Relaxed point defects in PAs (Pnnm)

Each is one defect in a periodic cell, named by the atoms that it adds and removes. Nearby atoms may have rearranged, and its site needn't be the most stable one. Unless it was free, the lattice is the bulk crystal's, which may come from another functional.

One interstitial H atom (As24HP24, charge +1), loosely relaxed in r2SCAN+rVV10:
49
Lattice="0 -9.1901 -3.4718 0 0 10.4154 -11.0232 4.595 0" pbc="T T T"
P -7.203 -1.949 -1.852
As -9.43 -1.243 -1.867
As -1.614 -7.931 -1.669
P -3.83 -7.177 -1.65
P -9.293 -4.279 -0.119
As -7.069 -3.57 -0.139
P -9.313 0.313 -0.12
As -7.073 0.966 -0.126
As -3.909 -5.601 0.081
P -1.691 -4.892 0.074
As -3.936 -1.031 0.08
P -1.724 -0.319 0.079
P -7.206 -1.996 1.601
As -9.441 -1.268 1.62
P -7.164 2.563 1.598
As -9.426 3.257 1.688
As -1.592 -7.917 1.799
P -3.818 -7.181 1.824
As -1.597 -3.314 1.801
P -3.83 -2.607 1.827
P -9.293 -4.294 3.347
As -7.077 -3.571 3.348
P -9.314 0.33 3.333
As -7.067 1.001 3.347
As -3.901 -5.597 3.549
P -1.684 -4.888 3.549
As -3.922 -1.018 3.55
P -1.702 -0.31 3.55
P -7.225 -1.952 5.044
As -9.455 -1.226 5.092
P -7.163 2.601 5.065
As -9.405 3.319 5.086
As -1.609 -7.931 5.283
P -3.822 -7.175 5.293
As -1.587 -3.312 5.276
P -3.817 -2.59 5.299
P -9.043 -4.507 6.808
H -10.167 -3.647 6.762
As -6.944 -3.461 6.805
P -9.283 0.348 6.818
As -7.047 0.996 6.789
As -3.899 -5.599 7.022
P -1.682 -4.89 7.02
As -3.902 -1.005 7.022
P -1.685 -0.302 7.017
P -7.127 2.554 8.541
As -9.377 3.227 8.488
As -1.598 -3.315 8.749
P -3.827 -2.596 8.756

One interstitial H atom (As24HP24, charge -1), loosely relaxed in r2SCAN+rVV10:
49
Lattice="0 -9.1901 -3.4718 0 0 10.4154 -11.0232 4.595 0" pbc="T T T"
P -7.187 -1.983 -1.792
As -9.415 -1.237 -1.767
As -1.528 -7.874 -1.709
As -3.978 -5.837 0.03
P -9.289 -4.282 -0.047
As -7.064 -3.559 -0.045
As -3.834 -0.978 0.022
P -1.602 -0.292 0.046
P -9.278 0.34 -0.04
As -7.05 1.031 -0.05
P -1.812 -4.931 0.076
P -7.17 -1.975 1.685
As -9.402 -1.245 1.7
P -7.163 2.611 1.682
As -9.4 3.317 1.707
As -1.491 -7.927 1.832
As -1.724 -3.301 1.762
P -3.74 -7.258 1.877
P -3.899 -2.379 1.884
P -3.846 1.593 1.907
P -9.287 -4.268 3.427
As -7.06 -3.568 3.421
P -9.279 0.32 3.435
As -7.056 1.034 3.434
As -3.846 -5.629 3.546
P -1.669 -4.828 3.54
As -3.822 -0.636 3.506
P -1.536 -0.256 3.52
As -1.625 -7.939 5.224
P -7.157 -1.995 5.16
As -9.391 -1.259 5.174
P -7.181 2.623 5.158
As -9.416 3.339 5.176
P -3.84 -7.147 5.343
As -1.682 -3.253 5.268
P -3.966 -2.765 5.277
H -4.24 -3.956 6.177
P -9.313 -4.293 6.904
As -7.095 -3.577 6.908
P -9.284 0.328 6.894
As -7.059 1.041 6.899
P -1.658 -4.897 6.98
As -3.96 -1.11 6.958
P -1.74 -0.361 7
As -3.85 -5.625 7.149
P -7.169 2.623 8.629
As -9.406 3.33 8.636
As -1.585 -3.367 8.745
P -3.802 -2.614 8.772

One interstitial H atom (As24HP24, atomic moments summing to 0.4 μB), loosely relaxed in r2SCAN+rVV10:
49
Lattice="0 -9.1901 -3.4718 0 0 10.4154 -11.0232 4.595 0" pbc="T T T"
As -9.404 -1.264 -1.867
P -7.158 -1.865 -1.794
As -1.603 -7.887 -1.672
P -3.83 -7.156 -1.651
P -9.298 -4.287 -0.143
As -7.077 -3.561 -0.144
P -9.341 0.292 -0.107
As -7.106 0.951 -0.121
As -3.915 -5.576 0.08
P -1.691 -4.874 0.073
As -3.938 -1.012 0.076
P -1.722 -0.281 0.079
P -7.212 -2.026 1.627
As -9.443 -1.299 1.635
P -7.211 2.553 1.599
As -9.471 3.221 1.692
As -1.587 -7.891 1.8
P -3.817 -7.16 1.822
As -1.592 -3.293 1.798
P -3.828 -2.589 1.823
P -9.331 0.305 3.345
As -7.087 0.982 3.34
P -9.307 -4.333 3.367
As -7.092 -3.595 3.384
As -3.905 -5.573 3.548
P -1.681 -4.87 3.546
As -3.916 -1 3.546
P -1.698 -0.276 3.542
P -7.193 -1.934 5.049
As -9.436 -1.277 5.095
P -7.167 2.582 5.06
As -9.398 3.322 5.078
As -1.607 -7.901 5.276
P -3.826 -7.155 5.29
As -1.57 -3.291 5.275
P -3.805 -2.585 5.283
H -10.079 -3.727 6.742
P -8.963 -4.601 6.781
P -9.284 0.318 6.808
As -7.051 0.964 6.773
As -6.884 -3.36 6.86
As -3.911 -5.576 7.02
P -1.685 -4.869 7.018
As -3.918 -1.009 7.015
P -1.698 -0.28 7.015
As -9.454 3.126 8.437
P -7.191 2.511 8.524
As -1.586 -3.294 8.749
P -3.818 -2.585 8.761
